Relaxed structures: Fm-3m HgF2(111) on P63/mmc WSe2(0001)

3 cells of HgF2(111) on 4 of WSe2(0001), with [11-2] along [11-20]; the film is strained by −2.8% and −2.8% in the plane and +4.6% along its normal. The learned potential PET-MAD placed the film on the substrate, for up to three pairs of terminations. DFT then relaxed up to 6 Å on each side of the interface, with the rest of the substrate held and the rest of the film rigid, and the same atoms of each slab alone.

The interface (42 F, 21 Hg, 32 Se and 16 W atoms), relaxed in r2SCAN+rVV10:
111
Lattice="6.5986 0 0 -3.2993 5.7146 0 0 0 61.44" pbc="T T F"
Se 1.656 0.946 6.859
Se 4.955 0.946 6.859
Se 0.006 3.803 6.859
Se 3.306 3.803 6.859
W 0.004 1.898 8.523
W 3.303 1.898 8.523
W -1.646 4.755 8.523
W 1.653 4.755 8.523
Se 1.653 0.945 10.184
Se 4.953 0.945 10.184
Se 0.004 3.803 10.184
Se 3.303 3.803 10.184
Se 0 1.905 13.499
Se 3.299 1.905 13.499
Se -1.65 4.762 13.499
Se 1.65 4.762 13.499
W 1.65 0.952 15.166
W 4.949 0.952 15.166
W 0 3.81 15.166
W 3.299 3.81 15.166
Se 0 1.905 16.832
Se 3.299 1.905 16.832
Se -1.65 4.762 16.832
Se 1.65 4.762 16.832
Se 1.65 0.952 20.041
Se 4.949 0.952 20.041
Se 0 3.81 20.041
Se 3.299 3.81 20.041
W 0 1.905 21.707
W 3.299 1.905 21.707
W -1.65 4.762 21.707
W 1.65 4.762 21.707
Se 1.65 0.952 23.374
Se 4.949 0.952 23.374
Se 0 3.81 23.374
Se 3.299 3.81 23.374
Se 0.015 1.886 26.689
Se 3.317 1.897 26.689
Se -1.624 4.748 26.689
Se 1.67 4.748 26.688
W 1.67 0.939 28.353
W 4.961 0.935 28.355
W 0.026 3.791 28.354
W 3.321 3.803 28.355
Se 0.01 1.878 30.012
Se 3.313 1.905 30.015
Se -1.613 4.747 30.012
Se 1.67 4.747 30.025
F 3.972 0.809 32.74
F 0.689 2.814 32.749
F 3.881 4.67 32.756
Hg -0.456 0.85 33.622
Hg 2.845 2.766 33.625
Hg -0.441 4.668 33.621
F 1.753 0.857 34.411
F -1.549 2.761 34.4
F 1.746 4.666 34.507
F -0.445 0.877 36.084
F 2.863 2.739 36.087
F -0.48 4.662 36.085
Hg 1.744 4.661 36.948
Hg 1.748 0.857 36.962
Hg -1.553 2.761 36.964
F 3.946 0.85 37.792
F 0.651 2.767 37.788
F -2.656 4.661 37.791
F 1.746 0.858 39.424
F -1.554 2.763 39.424
F 1.745 4.668 39.424
Hg 3.944 0.857 40.272
Hg 0.645 2.762 40.272
Hg -2.654 4.667 40.272
F -0.455 0.856 41.121
F 2.844 2.761 41.121
F -0.455 4.666 41.121
F 3.945 0.858 42.771
F 0.646 2.763 42.771
F -2.654 4.668 42.771
Hg -0.455 0.857 43.619
Hg 2.845 2.762 43.619
Hg -0.455 4.667 43.619
F 1.744 0.856 44.467
F -1.555 2.761 44.467
F 1.744 4.666 44.467
F -0.454 0.858 46.117
F 2.845 2.763 46.117
F -0.454 4.668 46.117
Hg 1.745 0.857 46.965
Hg -1.554 2.762 46.965
Hg 1.745 4.667 46.965
F 3.944 0.856 47.814
F 0.645 2.761 47.814
F -2.655 4.666 47.814
F 1.746 0.858 49.464
F -1.554 2.763 49.464
F 1.745 4.668 49.464
Hg 3.944 0.857 50.314
Hg 0.645 2.762 50.314
Hg -2.655 4.667 50.314
F -0.456 0.857 51.146
F 2.843 2.762 51.146
F -0.456 4.667 51.146
F 3.942 0.859 52.809
F 0.643 2.764 52.809
F -2.657 4.669 52.809
Hg -0.459 0.858 53.668
Hg 2.841 2.763 53.668
Hg -0.458 4.668 53.668
F 1.741 0.859 54.502
F -1.558 2.764 54.502
F 1.741 4.668 54.502

The strained slab of Fm-3m HgF2(111) alone (42 F and 21 Hg atoms), relaxed in r2SCAN+rVV10:
63
Lattice="6.5986 0 0 -3.2993 5.7146 0 0 0 35.84" pbc="T T F"
F 3.946 0.859 7.09
F 0.651 2.759 7.076
F -2.65 4.671 7.089
Hg -0.448 0.861 7.922
Hg 2.852 2.767 7.923
Hg -0.455 4.664 7.92
F 1.75 0.856 8.764
F -1.554 2.761 8.774
F 1.745 4.673 8.772
F -0.454 0.854 10.41
F 2.853 2.753 10.408
F -0.45 4.66 10.407
Hg 1.748 0.852 11.252
Hg -1.549 2.76 11.257
Hg 1.753 4.661 11.255
F 3.953 0.85 12.097
F 0.649 2.765 12.103
F -2.652 4.666 12.103
F 1.75 0.853 13.722
F -1.55 2.758 13.722
F 1.75 4.663 13.722
Hg 3.948 0.852 14.57
Hg 0.649 2.757 14.57
Hg -2.65 4.662 14.57
F -0.451 0.851 15.419
F 2.848 2.756 15.419
F -0.451 4.661 15.419
F 3.949 0.853 17.068
F 0.65 2.758 17.068
F -2.65 4.663 17.068
Hg -0.451 0.852 17.916
Hg 2.849 2.757 17.916
Hg -0.451 4.662 17.916
F 1.748 0.851 18.765
F -1.551 2.756 18.765
F 1.748 4.661 18.765
F -0.45 0.853 20.415
F 2.849 2.758 20.415
F -0.45 4.663 20.415
Hg 1.749 0.852 21.263
Hg -1.55 2.757 21.263
Hg 1.749 4.662 21.263
F 3.948 0.851 22.111
F 0.649 2.756 22.111
F -2.651 4.661 22.111
F 1.75 0.853 23.761
F -1.55 2.758 23.761
F 1.75 4.663 23.761
Hg 3.948 0.852 24.612
Hg 0.649 2.757 24.612
Hg -2.65 4.662 24.612
F -0.452 0.852 25.444
F 2.847 2.757 25.444
F -0.452 4.662 25.444
F 3.946 0.854 27.107
F 0.647 2.759 27.107
F -2.652 4.663 27.107
Hg -0.454 0.853 27.966
Hg 2.845 2.758 27.966
Hg -0.454 4.663 27.966
F 1.745 0.854 28.8
F -1.554 2.759 28.8
F 1.745 4.663 28.8
